Relaxed point defects in TiN4O12 (P21/c)

Each is one defect in a periodic cell, named by the atoms that it adds and removes. Nearby atoms may have rearranged, and its site needn't be the most stable one. Unless it was free, the lattice is the bulk crystal's, which may come from another functional.

F in place of one O atom (FN32O95Ti8, charge +1), loosely relaxed in r2SCAN+rVV10:
136
Lattice="-5.7392 0 8.2086 -9.4718 0 -8.2871 0 -13.2315 0" pbc="T T T"
O -9.748 -3.031 -7.057
O -7.902 -7.702 -6.899
N -10.578 -0.475 -6.574
O -8.156 -0.15 -6.356
N -10.981 -5.898 -5.995
F -10.596 -11.451 -5.935
O -10.736 -0.768 -5.487
N -7.535 -0.787 -5.524
O -6.741 -3.666 -5.227
O -9.372 -9.19 -4.952
O -10.929 -6.606 -5.036
O -8.345 -5.143 -4.862
O -6.553 -9.443 -4.756
N -5.474 -9.958 -4.672
N -7.649 -4.245 -4.481
O -12.087 -2.574 -4.498
O -8.107 -1.317 -4.481
Ti -10.728 -10.621 -4.343
O -8.879 -11.517 -3.763
O -5.126 -10.799 -3.758
N -9.334 -8.646 -3.783
Ti -6.324 -2.225 -3.824
O -8.602 -7.759 -3.454
O -10.663 -3.893 -3.458
N -11.745 -3.386 -3.547
O -7.706 -3.699 -3.314
O -6.097 -6.421 -3.177
O -5.691 -0.429 -3.062
O -10.789 -12.126 -2.992
O -10.202 -9.21 -2.973
N -9.485 -12.275 -2.91
O -5.024 -3.467 -2.822
O -3.197 -12.134 -2.745
O -12.724 -3.573 -2.716
O -13.073 -8.407 -2.362
O -5.452 -8.351 -2.321
N -6.077 -7.215 -2.283
O -8.955 -13.025 -2.145
O -11.05 -6.457 -2.109
O -3.43 -6.457 -2.127
O -6.934 -1.732 -1.904
N -13.89 -0.688 -1.926
N -6.288 -0.607 -1.913
O -7.346 -10.094 -1.389
O -9.177 -5.52 -1.422
N -10.432 -5.782 -1.333
N -2.813 -5.808 -1.335
O -14.318 -7.107 -1.202
O -6.675 -7.057 -1.136
O -2.014 -2.942 -1.149
O -9.589 -2.846 -1.068
O -13.851 -13.118 -1.036
O -6.244 -13.071 -0.999
O -12.278 -10.382 -0.995
O -4.662 -10.357 -0.935
O -3.602 -1.446 -0.801
O -11.202 -1.385 -0.682
O -9.387 -10.414 -0.601
O -1.773 -10.484 -0.458
N -8.318 -9.87 -0.544
O -14.812 -4.278 -0.461
N -0.712 -9.922 -0.44
Ti -13.627 -8.888 -0.41
Ti -6.025 -8.86 -0.382
O -7.241 -4.182 -0.437
N -2.894 -2.335 -0.409
O -10.969 -5.211 -0.284
O -3.353 -5.211 -0.295
N -10.494 -2.283 -0.314
N -12.324 -10.969 0.152
N -4.714 -10.924 0.219
O -11.844 -8.051 0.198
O -4.246 -8.001 0.23
Ti -1.582 -4.379 0.303
Ti -9.19 -4.34 0.308
O -7.977 -9.008 0.35
N -14.477 -3.362 0.371
O -13.397 -2.847 0.442
O -11.619 -11.877 0.491
O -0.35 -9.066 0.455
N -6.881 -3.355 0.481
O -4.022 -11.843 0.571
O -5.8 -2.837 0.554
O -1.081 -0.24 0.598
O -10.541 -2.834 0.849
O -2.901 -2.8 0.802
O -13.237 -10.429 0.921
O -8.975 -0.115 0.902
O -5.607 -10.357 0.986
O -8.5 -6.115 1.096
N -12.377 -7.471 1.245
O -0.908 -6.127 1.158
N -4.789 -7.431 1.278
O -7.847 -3.136 1.335
O -6.044 -7.69 1.358
N -8.948 -12.567 1.81
O -8.286 -11.455 1.808
O -11.758 -6.819 2.037
O -6.223 -0.175 1.974
O -4.174 -6.757 2.058
N -9.128 -5.96 2.229
O -9.794 -4.847 2.236
O -2.174 -4.782 2.24
O -12.028 -1.015 2.625
O -10.231 -9.727 2.704
O -4.401 -1.158 2.746
N -5.656 -0.852 2.78
O -9.583 -12.726 2.939
O -2.568 -9.253 3.08
O -9.096 -6.739 3.135
O -4.931 -3.833 3.109
O -7.562 -9.45 3.199
O -4.731 -9.487 3.475
O -6.549 -5.288 3.514
N -3.598 -9.844 3.598
Ti -8.913 -10.943 3.729
O -10.117 -2.365 3.666
O -6.242 -1.398 3.817
N -5.855 -4.377 3.86
O -7.139 -11.847 4.326
O -3.233 -10.889 4.302
N -7.585 -8.92 4.373
Ti -4.544 -2.347 4.47
O -8.715 -3.781 4.614
N -9.779 -3.238 4.553
O -6.875 -8.025 4.741
O -4.28 -6.508 5.031
O -5.928 -3.785 5.006
O -8.474 -9.5 5.138
O -3.762 -0.59 5.247
N -7.683 -12.386 5.38
N -4.247 -7.281 5.942
O -7.064 -13.041 6.179
O -5.135 -1.768 6.384
O -7.284 -5.594 6.827
O -5.51 -10.12 6.885

F in place of one O atom (FN32O95Ti8, charge -1), loosely relaxed in r2SCAN+rVV10:
136
Lattice="-5.7392 0 8.2086 -9.4718 0 -8.2871 0 -13.2315 0" pbc="T T T"
O -9.707 -3.221 -6.916
F -9.694 -11.066 -6.333
O -8.235 -0.222 -6.284
N -10.977 -5.943 -6.013
N -7.607 -0.854 -5.49
O -11.365 -12.605 -5.431
O -6.693 -3.765 -5.203
O -10.925 -6.683 -5.079
O -9.244 -9.21 -4.812
O -8.274 -5.262 -4.828
Ti -10.579 -10.993 -4.744
O -6.485 -9.358 -4.681
N -5.431 -9.919 -4.62
O -11.983 -2.37 -4.611
N -7.596 -4.344 -4.456
O -8.123 -1.436 -4.43
O -8.815 -11.748 -3.858
Ti -6.339 -2.262 -3.829
O -5.108 -10.795 -3.727
O -10.505 -3.708 -3.667
N -11.592 -3.204 -3.711
N -9.483 -8.899 -3.606
O -7.671 -3.786 -3.298
O -6.125 -6.47 -3.203
O -10.445 -9.598 -3.094
O -10.703 -12.235 -2.963
O -8.871 -8.06 -2.968
O -5.694 -0.475 -3.027
N -9.44 -12.376 -2.902
O -4.997 -3.502 -2.825
O -12.539 -3.449 -2.84
O -3.216 -12.152 -2.699
O -13.09 -8.432 -2.393
O -5.461 -8.361 -2.283
N -6.1 -7.234 -2.282
O -3.39 -6.486 -2.161
O -11.121 -6.328 -2.186
O -8.863 -13.028 -2.059
O -6.921 -1.802 -1.89
N -6.294 -0.668 -1.886
N -13.859 -0.641 -1.911
N -2.786 -5.833 -1.356
N -10.482 -5.721 -1.377
O -9.219 -5.489 -1.448
O -7.384 -10.095 -1.337
O -14.261 -7.093 -1.215
O -6.697 -7.045 -1.142
O -1.942 -2.905 -1.083
O -9.626 -2.849 -1.075
O -13.834 -13.101 -1
O -6.269 -13.14 -0.965
O -12.323 -10.438 -1.02
O -4.739 -10.355 -0.924
O -3.643 -1.526 -0.8
O -11.224 -1.376 -0.666
O -9.443 -10.329 -0.578
N -8.36 -9.821 -0.516
O -14.835 -4.234 -0.498
O -1.815 -10.385 -0.433
N -0.737 -9.867 -0.421
Ti -13.628 -8.911 -0.436
O -7.271 -4.198 -0.444
N -2.913 -2.381 -0.381
Ti -6.059 -8.859 -0.347
O -3.343 -5.27 -0.316
O -10.998 -5.186 -0.295
N -10.519 -2.276 -0.31
O -11.816 -8.012 0.086
N -4.859 -10.982 0.201
N -12.269 -10.927 0.169
O -4.263 -8.009 0.241
Ti -1.577 -4.376 0.302
Ti -9.216 -4.333 0.294
O -8.01 -8.949 0.372
O -0.368 -8.922 0.374
N -14.48 -3.424 0.44
O -4.272 -11.982 0.495
O -11.572 -11.846 0.506
N -6.908 -3.368 0.473
O -13.4 -2.909 0.525
O -5.821 -2.869 0.551
O -3.002 -2.928 0.78
O -10.548 -2.83 0.855
O -9.035 -0.114 0.925
O -5.709 -10.372 0.991
O -13.062 -10.288 0.986
O -8.508 -6.104 1.073
O -0.882 -6.123 1.14
N -12.324 -7.467 1.16
O -1.561 -0.725 1.234
O -13.581 -7.698 1.272
N -4.788 -7.422 1.285
O -7.877 -3.127 1.316
O -6.047 -7.672 1.377
N -1.878 -12.831 1.501
N -8.989 -12.576 1.839
O -8.317 -11.469 1.836
O -11.678 -6.83 1.949
O -4.166 -6.736 2.046
O -6.402 -0.249 2.027
N -9.106 -5.949 2.22
O -9.783 -4.844 2.234
O -2.19 -4.841 2.236
O -2.42 -9.632 2.659
O -12.074 -1.077 2.663
O -4.479 -1.079 2.716
O -10.18 -9.706 2.755
N -5.743 -0.867 2.815
O -9.603 -12.74 2.978
O -9.041 -6.719 3.133
O -4.848 -3.736 3.072
O -7.505 -9.503 3.243
O -4.503 -9.349 3.325
N -3.43 -9.908 3.44
O -6.441 -5.214 3.473
O -10.114 -2.365 3.667
Ti -8.903 -10.972 3.776
N -5.733 -4.316 3.838
O -6.244 -1.425 3.889
O -3.172 -10.8 4.306
O -7.147 -11.883 4.386
N -7.533 -8.954 4.406
Ti -4.439 -2.25 4.457
O -8.675 -3.73 4.628
N -9.764 -3.227 4.56
O -6.82 -8.061 4.772
O -4.265 -6.518 5
O -5.758 -3.782 5.01
O -8.441 -9.512 5.166
O -3.799 -0.455 5.228
N -7.699 -12.422 5.446
N -4.227 -7.29 5.914
O -7.095 -13.078 6.248
O -5.01 -1.781 6.397
O -7.264 -5.589 6.804
O -5.503 -10.2 6.97

F in place of one O atom (FN32O95Ti8, atomic moments summing to 0.8 μB), loosely relaxed in r2SCAN+rVV10:
136
Lattice="-5.7392 0 8.2086 -9.4718 0 -8.2871 0 -13.2315 0" pbc="T T T"
F -9.877 -3.293 -7.265
O -7.982 -7.685 -6.961
O -10.193 -11.475 -6.463
O -8.208 -0.243 -6.264
N -7.566 -0.865 -5.465
O -11.443 -12.761 -5.297
O -6.696 -3.733 -5.169
O -9.438 -9.459 -5.087
O -11 -6.684 -5.063
O -6.554 -9.416 -4.759
O -8.311 -5.192 -4.762
N -5.48 -9.946 -4.686
Ti -10.768 -10.976 -4.524
O -12.016 -2.338 -4.512
N -7.595 -4.3 -4.405
O -8.079 -1.411 -4.39
O -8.966 -11.818 -3.953
N -9.475 -8.913 -3.92
O -5.146 -10.801 -3.78
Ti -6.28 -2.25 -3.8
O -8.78 -8.003 -3.562
N -11.642 -3.179 -3.613
O -10.548 -3.668 -3.543
O -10.359 -9.493 -3.15
O -6.093 -6.479 -3.23
O -7.617 -3.751 -3.238
O -5.645 -0.439 -3.039
N -9.483 -12.367 -2.881
O -10.746 -12.148 -2.792
O -3.231 -12.116 -2.756
O -12.607 -3.456 -2.776
O -4.922 -3.45 -2.796
O -12.999 -8.41 -2.34
O -5.422 -8.373 -2.319
N -6.069 -7.251 -2.317
O -10.991 -6.387 -2.174
O -8.84 -12.989 -2.082
O -3.338 -6.338 -2.136
O -6.845 -1.752 -1.854
N -6.231 -0.612 -1.887
N -13.947 -0.698 -1.819
O -9.088 -5.53 -1.457
O -7.386 -10.072 -1.409
N -10.35 -5.753 -1.385
N -2.854 -5.658 -1.272
O -1.605 -5.298 -1.258
O -6.691 -7.078 -1.184
O -9.424 -2.856 -1.097
O -6.212 -13.056 -0.988
O -2.274 -2.793 -0.954
O -13.93 -13.177 -0.891
O -12.301 -10.42 -0.945
O -4.707 -10.376 -0.921
O -10.977 -1.324 -0.732
O -1.838 -10.422 -0.63
O -9.434 -10.343 -0.621
N -8.353 -9.826 -0.563
N -0.754 -9.914 -0.544
O -13.77 -4.802 -0.486
O -3.754 -1.235 -0.451
Ti -13.669 -8.923 -0.44
Ti -6.043 -8.866 -0.392
O -7.139 -4.236 -0.402
N -10.312 -2.248 -0.355
O -10.867 -5.185 -0.32
O -3.527 -5.202 -0.259
N -3.089 -2.184 -0.15
O -11.908 -8.002 0.149
N -12.359 -10.957 0.225
O -4.258 -8.026 0.213
O -13.079 -2.822 0.223
N -4.758 -10.911 0.25
O -7.996 -8.973 0.335
Ti -9.095 -4.348 0.293
N -13.276 -4.006 0.278
O -0.408 -9.072 0.367
Ti -1.811 -4.221 0.483
N -6.803 -3.38 0.503
O -11.656 -11.849 0.611
O -4.055 -11.805 0.631
O -5.739 -2.834 0.567
O -10.389 -2.798 0.81
O -8.976 -0.103 0.89
O -1.415 -0.138 0.935
O -13.276 -10.387 0.965
O -5.665 -10.337 0.997
O -3.111 -2.756 1.017
O -8.478 -6.141 1.096
N -12.464 -7.421 1.182
O -1.085 -6.041 1.153
O -6.056 -7.688 1.332
N -4.791 -7.468 1.269
O -7.775 -3.16 1.347
N -8.963 -12.557 1.797
N -1.373 -12.594 1.844
O -8.316 -11.434 1.793
O -11.863 -6.739 1.965
O -4.167 -6.836 2.075
O -6.37 -0.202 2.054
N -9.125 -5.972 2.217
O -9.753 -4.84 2.213
N -1.628 -5.904 2.324
O -2.312 -4.796 2.392
O -10.24 -9.713 2.689
O -12.042 -1.089 2.663
O -2.642 -9.759 2.762
O -4.482 -1.04 2.808
O -9.59 -12.726 2.927
N -5.751 -0.838 2.86
O -9.138 -6.757 3.119
O -4.889 -3.725 3.112
O -7.565 -9.46 3.174
O -6.45 -5.244 3.516
N -3.604 -10.018 3.608
O -4.69 -9.512 3.551
Ti -8.927 -10.942 3.724
O -10.082 -2.36 3.659
N -5.764 -4.328 3.873
O -6.293 -1.416 3.901
O -7.155 -11.815 4.342
N -7.624 -8.896 4.332
O -3.24 -10.868 4.506
Ti -4.496 -2.254 4.505
O -8.614 -3.702 4.612
N -9.702 -3.201 4.56
O -6.926 -7.989 4.689
O -4.282 -6.567 4.987
O -5.801 -3.789 5.045
O -8.533 -9.454 5.088
N -7.712 -12.371 5.389
O -3.822 -0.51 5.352
N -4.279 -7.355 5.888
O -7.109 -13.03 6.189
O -5.151 -1.801 6.421
O -5.509 -10.164 6.84
O -5.023 -7.272 6.952

F in place of one O atom (FN32O95Ti8, charge +1), loosely relaxed in HSE06:
136
Lattice="-5.7392 0 8.2086 -9.4718 0 -8.2871 0 -13.2315 0" pbc="T T T"
O -9.739 -3.03 -7.094
O -7.917 -7.723 -6.895
N -10.629 -0.481 -6.625
O -8.129 -0.152 -6.338
N -10.996 -5.889 -6.026
F -10.592 -11.467 -5.904
O -10.74 -0.782 -5.548
N -7.521 -0.787 -5.518
O -6.737 -3.659 -5.221
O -10.964 -6.596 -5.078
O -9.407 -9.196 -4.961
O -8.328 -5.117 -4.854
N -5.474 -9.98 -4.656
O -6.553 -9.49 -4.742
N -7.631 -4.228 -4.48
O -12.082 -2.555 -4.494
O -8.087 -1.315 -4.486
Ti -10.731 -10.623 -4.33
O -5.117 -10.807 -3.751
N -9.365 -8.64 -3.812
Ti -6.312 -2.22 -3.829
O -8.901 -11.516 -3.749
N -11.742 -3.362 -3.555
O -8.643 -7.748 -3.51
O -10.666 -3.855 -3.463
O -7.68 -3.688 -3.325
O -6.088 -6.459 -3.136
O -5.677 -0.438 -3.051
O -10.782 -12.11 -2.969
O -10.206 -9.193 -2.993
N -9.494 -12.263 -2.899
O -5.015 -3.465 -2.848
O -3.189 -12.118 -2.748
O -12.716 -3.557 -2.743
O -13.082 -8.422 -2.316
O -5.453 -8.365 -2.271
N -6.074 -7.241 -2.246
O -8.963 -13.007 -2.144
O -11.021 -6.438 -2.106
O -3.409 -6.444 -2.118
O -6.918 -1.728 -1.926
N -13.895 -0.694 -1.948
N -6.278 -0.615 -1.924
O -7.356 -10.097 -1.354
O -9.168 -5.499 -1.427
N -10.411 -5.764 -1.338
N -2.8 -5.797 -1.333
O -14.32 -7.131 -1.189
O -2.019 -2.952 -1.156
O -13.862 -13.139 -1.057
O -6.675 -7.083 -1.117
O -9.566 -2.829 -1.073
O -6.247 -13.09 -1.013
O -12.315 -10.386 -0.959
O -4.689 -10.371 -0.9
O -3.565 -1.445 -0.804
O -11.156 -1.377 -0.675
O -9.387 -10.382 -0.589
N -8.318 -9.862 -0.526
O -14.823 -4.288 -0.463
O -1.771 -10.469 -0.43
N -0.716 -9.915 -0.419
Ti -13.645 -8.9 -0.387
Ti -6.029 -8.878 -0.353
O -7.233 -4.195 -0.444
N -2.871 -2.336 -0.421
O -10.939 -5.199 -0.303
O -3.336 -5.214 -0.305
N -10.454 -2.273 -0.321
N -12.362 -10.971 0.176
N -4.736 -10.936 0.241
O -11.875 -8.05 0.214
O -4.264 -8.011 0.258
Ti -1.577 -4.376 0.289
Ti -9.171 -4.327 0.286
O -7.971 -9.013 0.36
N -14.48 -3.377 0.354
O -13.401 -2.887 0.428
O -11.662 -11.872 0.508
O -0.354 -9.062 0.458
N -6.868 -3.375 0.461
O -5.786 -2.881 0.531
O -4.048 -11.848 0.582
O -1.093 -0.212 0.569
O -10.497 -2.826 0.827
O -2.868 -2.789 0.779
O -13.261 -10.435 0.935
O -8.96 -0.083 0.93
O -5.615 -10.379 1.003
O -8.501 -6.098 1.081
O -0.924 -6.116 1.144
N -12.406 -7.48 1.248
N -4.805 -7.451 1.292
O -7.819 -3.139 1.3
O -6.046 -7.719 1.371
N -8.944 -12.549 1.836
O -8.294 -11.444 1.842
O -11.799 -6.823 2.03
O -6.196 -0.182 1.967
O -4.204 -6.774 2.065
N -9.128 -5.939 2.195
O -9.778 -4.832 2.192
O -2.164 -4.774 2.207
O -12.025 -1.025 2.642
O -10.245 -9.735 2.733
O -4.396 -1.153 2.742
N -5.639 -0.853 2.769
O -9.574 -12.711 2.949
O -2.597 -9.287 3.112
O -9.11 -6.706 3.099
O -4.912 -3.823 3.101
O -7.593 -9.44 3.214
O -4.734 -9.554 3.503
O -6.504 -5.277 3.494
N -3.604 -9.888 3.626
Ti -8.917 -10.933 3.744
O -10.119 -2.356 3.667
N -5.824 -4.368 3.839
O -6.222 -1.391 3.792
O -7.152 -11.836 4.336
O -3.226 -10.918 4.315
N -7.608 -8.91 4.374
N -9.784 -3.225 4.541
Ti -4.535 -2.335 4.451
O -8.723 -3.754 4.6
O -6.905 -8.019 4.728
O -5.9 -3.779 4.972
O -8.476 -9.488 5.138
O -4.266 -6.542 5.067
O -3.769 -0.585 5.242
N -7.688 -12.372 5.376
N -4.245 -7.305 5.975
O -7.077 -13.028 6.164
O -5.13 -1.765 6.353
O -7.285 -5.575 6.826
O -5.527 -10.12 6.917

F in place of one O atom (FN32O95Ti8, atomic moments summing to 0.8 μB), loosely relaxed in HSE06:
136
Lattice="-5.7392 0 8.2086 -9.4718 0 -8.2871 0 -13.2315 0" pbc="T T T"
O -9.715 -3.143 -6.994
F -10.274 -11.14 -6.261
O -8.163 -0.162 -6.271
N -10.965 -5.912 -6.029
N -7.555 -0.814 -5.485
O -6.714 -3.726 -5.198
O -11.058 -0.052 -5.162
O -10.905 -6.627 -5.087
O -9.304 -9.232 -4.937
O -6.506 -9.45 -4.762
O -8.281 -5.203 -4.805
N -5.437 -9.962 -4.674
Ti -10.615 -10.78 -4.568
N -7.603 -4.292 -4.451
O -12.039 -2.529 -4.511
O -8.091 -1.373 -4.447
O -8.88 -11.668 -3.879
O -5.1 -10.801 -3.772
N -9.386 -8.767 -3.753
Ti -6.328 -2.237 -3.836
N -11.698 -3.339 -3.585
O -10.628 -3.85 -3.5
O -8.716 -7.88 -3.322
O -7.666 -3.729 -3.307
O -6.094 -6.467 -3.167
O -10.269 -9.396 -3.061
O -5.661 -0.466 -3.033
N -9.474 -12.266 -2.899
O -10.725 -12.03 -2.9
O -12.665 -3.536 -2.756
O -5.004 -3.463 -2.836
O -3.194 -12.105 -2.739
O -13.083 -8.466 -2.363
O -5.475 -8.367 -2.285
N -6.085 -7.238 -2.267
O -8.914 -12.948 -2.101
O -3.392 -6.452 -2.136
O -11.022 -6.439 -2.113
O -6.922 -1.748 -1.919
N -13.894 -0.701 -1.917
N -6.271 -0.643 -1.912
O -9.172 -5.503 -1.429
O -7.423 -10.06 -1.347
N -10.415 -5.767 -1.343
N -2.792 -5.804 -1.341
O -14.262 -7.109 -1.249
O -6.678 -7.061 -1.138
O -1.984 -2.914 -1.095
O -9.572 -2.832 -1.075
O -13.869 -13.164 -1.015
O -6.238 -13.122 -0.996
O -12.367 -10.422 -0.974
O -4.748 -10.363 -0.931
O -3.583 -1.463 -0.742
O -11.146 -1.366 -0.67
O -9.445 -10.304 -0.542
O -1.854 -10.293 -0.508
N -8.367 -9.805 -0.503
N -0.767 -9.816 -0.472
O -14.838 -4.25 -0.485
Ti -13.661 -8.899 -0.429
Ti -6.056 -8.864 -0.366
O -7.243 -4.203 -0.441
N -2.881 -2.347 -0.364
O -10.946 -5.203 -0.308
O -3.337 -5.24 -0.312
N -10.456 -2.27 -0.32
N -12.395 -10.958 0.184
N -4.789 -10.929 0.212
O -11.867 -8.064 0.166
O -4.273 -8.026 0.235
Ti -1.574 -4.37 0.299
Ti -9.179 -4.326 0.281
O -7.986 -8.959 0.374
O -0.381 -8.94 0.374
N -14.485 -3.403 0.4
O -11.7 -11.855 0.539
N -6.878 -3.382 0.464
O -13.408 -2.905 0.476
O -5.795 -2.894 0.541
O -4.099 -11.835 0.554
O -2.924 -2.871 0.8
O -10.503 -2.83 0.826
O -13.264 -10.377 0.944
O -1.488 -0.197 0.924
O -8.968 -0.096 0.933
O -5.666 -10.366 0.976
O -8.503 -6.097 1.079
O -0.885 -6.11 1.139
N -12.388 -7.484 1.198
O -13.641 -7.698 1.267
N -4.799 -7.456 1.271
O -7.834 -3.137 1.295
O -6.045 -7.702 1.356
N -8.943 -12.562 1.838
O -8.285 -11.462 1.841
O -11.767 -6.84 1.98
O -4.185 -6.791 2.041
N -1.54 -0.573 2.046
O -6.233 -0.205 1.995
N -9.124 -5.935 2.195
O -9.779 -4.833 2.194
O -2.174 -4.824 2.216
O -10.2 -9.732 2.722
O -12.047 -1.06 2.659
O -4.41 -1.141 2.751
N -5.654 -0.865 2.795
O -9.569 -12.72 2.953
O -2.48 -9.304 3.007
O -9.098 -6.699 3.103
O -4.883 -3.803 3.096
O -7.544 -9.473 3.211
O -4.613 -9.562 3.406
N -3.484 -9.933 3.47
O -6.471 -5.259 3.478
Ti -8.894 -10.948 3.748
O -10.125 -2.366 3.666
N -5.784 -4.357 3.835
O -6.218 -1.407 3.826
O -3.133 -11.045 4.029
O -7.141 -11.831 4.366
N -7.585 -8.917 4.358
Ti -4.493 -2.32 4.467
O -8.705 -3.724 4.623
N -9.778 -3.215 4.553
O -6.876 -8.03 4.713
O -4.204 -6.578 4.995
O -5.849 -3.792 4.979
O -8.483 -9.461 5.109
O -3.775 -0.563 5.266
N -7.688 -12.364 5.41
N -4.204 -7.327 5.915
O -7.091 -13.007 6.212
O -5.107 -1.787 6.364
O -7.28 -5.569 6.817
O -5.558 -10.122 6.913

F in place of one O atom (FN32O95Ti8, charge -1), relaxed in HSE06:
136
Lattice="-5.7392 0 8.2086 -9.4718 0 -8.2871 0 -13.2315 0" pbc="T T T"
O -9.697 -3.257 -6.928
F -9.714 -11.053 -6.317
O -8.184 -0.221 -6.275
N -10.988 -5.954 -6.034
N -7.576 -0.862 -5.488
O -11.365 -12.589 -5.437
O -6.689 -3.784 -5.184
O -10.944 -6.686 -5.105
O -9.28 -9.203 -4.801
O -8.249 -5.268 -4.787
Ti -10.589 -10.996 -4.742
O -6.484 -9.401 -4.677
N -5.428 -9.936 -4.615
O -11.99 -2.362 -4.615
N -7.577 -4.352 -4.437
O -8.101 -1.433 -4.448
O -8.838 -11.757 -3.866
Ti -6.336 -2.265 -3.841
O -5.094 -10.8 -3.733
O -10.501 -3.655 -3.674
N -11.589 -3.175 -3.719
N -9.525 -8.907 -3.607
O -7.645 -3.782 -3.298
O -6.113 -6.49 -3.168
O -10.466 -9.615 -3.103
O -10.702 -12.234 -2.967
O -8.931 -8.067 -2.97
O -5.689 -0.488 -3.033
N -9.451 -12.371 -2.914
O -12.521 -3.424 -2.859
O -4.985 -3.489 -2.844
O -3.202 -12.119 -2.713
O -13.099 -8.445 -2.352
O -5.47 -8.366 -2.255
N -6.096 -7.247 -2.254
O -3.375 -6.476 -2.163
O -11.094 -6.322 -2.179
O -8.875 -13.011 -2.075
O -6.918 -1.801 -1.921
N -13.867 -0.655 -1.941
N -6.292 -0.681 -1.912
O -9.214 -5.477 -1.454
N -2.785 -5.827 -1.36
N -10.463 -5.713 -1.38
O -7.399 -10.084 -1.313
O -14.255 -7.099 -1.204
O -6.688 -7.056 -1.13
O -1.941 -2.907 -1.058
O -9.609 -2.832 -1.084
O -6.272 -13.165 -0.994
O -13.851 -13.128 -1.031
O -12.357 -10.436 -0.986
O -4.755 -10.348 -0.904
O -3.604 -1.52 -0.752
O -11.184 -1.371 -0.661
O -9.445 -10.294 -0.562
N -8.365 -9.804 -0.506
O -14.85 -4.25 -0.498
O -7.266 -4.208 -0.453
O -1.824 -10.321 -0.436
N -0.741 -9.837 -0.418
Ti -13.641 -8.907 -0.418
N -2.89 -2.386 -0.356
Ti -6.062 -8.859 -0.339
O -3.34 -5.275 -0.334
O -10.974 -5.185 -0.312
N -10.484 -2.268 -0.32
O -11.848 -8.015 0.118
N -4.864 -10.966 0.211
N -12.31 -10.925 0.189
O -4.281 -8.015 0.258
Ti -1.58 -4.395 0.305
Ti -9.204 -4.325 0.27
O -8.003 -8.941 0.367
O -0.367 -8.902 0.366
N -14.486 -3.458 0.434
O -4.265 -11.943 0.51
O -11.629 -11.844 0.524
N -6.897 -3.389 0.453
O -13.408 -2.96 0.516
O -5.811 -2.912 0.532
O -2.979 -2.947 0.785
O -10.509 -2.824 0.83
O -9.013 -0.083 0.948
O -5.716 -10.373 0.982
O -13.087 -10.284 0.994
O -8.511 -6.093 1.063
O -0.895 -6.136 1.137
N -12.352 -7.473 1.177
O -13.596 -7.708 1.28
N -4.808 -7.441 1.289
O -7.854 -3.135 1.281
O -1.514 -0.73 1.283
O -6.052 -7.696 1.377
N -1.865 -12.848 1.522
N -8.976 -12.556 1.859
O -8.316 -11.457 1.861
O -11.717 -6.839 1.96
O -4.2 -6.756 2.047
O -6.354 -0.242 2.02
N -9.112 -5.929 2.19
O -2.192 -4.862 2.216
O -9.775 -4.831 2.195
O -2.452 -9.65 2.671
O -12.058 -1.098 2.664
O -4.467 -1.094 2.712
O -10.19 -9.71 2.776
N -5.716 -0.868 2.803
O -9.587 -12.723 2.981
O -9.061 -6.687 3.101
O -4.843 -3.751 3.07
O -7.533 -9.495 3.244
O -4.518 -9.389 3.337
N -3.447 -9.93 3.442
O -6.411 -5.219 3.491
O -10.122 -2.367 3.669
Ti -8.899 -10.958 3.779
N -5.71 -4.321 3.837
O -6.222 -1.418 3.86
O -3.179 -10.817 4.292
O -7.149 -11.856 4.393
N -7.559 -8.943 4.392
Ti -4.433 -2.256 4.435
O -8.675 -3.693 4.627
N -9.762 -3.212 4.554
O -6.851 -8.053 4.741
O -4.245 -6.553 5.031
O -5.731 -3.779 4.991
O -8.45 -9.491 5.151
O -3.802 -0.47 5.218
N -7.698 -12.388 5.438
N -4.221 -7.31 5.945
O -7.107 -13.039 6.238
O -5.015 -1.781 6.352
O -7.275 -5.581 6.807
O -5.518 -10.189 6.997
